Relaxed structures: MgAg2SiTe4

In MgAg2SiTe4, every Mg atom was replaced by Ca, Zn or Hg. Each began in the structure of MgAg2SiTe4, and the atoms and the lattice relaxed within its symmetry.

CaAg2SiTe4 (I-42m), unstable to distortion according to a learned potential, relaxed in PBEsol:
{"group": "I-42m", "cell": {"a": 6.716, "c": 11.297}, "sites": [["Ag", "4d", 0, 0.5, 0.25], ["Ca", "2a", 0, 0, 0], ["Si", "2b", 0, 0, 0.5], ["Te", "8i", 0.2147, 0.2147, 0.6308]]}

HgAg2SiTe4 (I-42m), relaxed in r2SCAN:
{"group": "I-42m", "cell": {"a": 6.323, "c": 12.648}, "sites": [["Ag", "4d", 0, 0.5, 0.25], ["Hg", "2a", 0, 0, 0], ["Si", "2b", 0, 0, 0.5], ["Te", "8i", 0.2263, 0.2263, 0.6217]]}
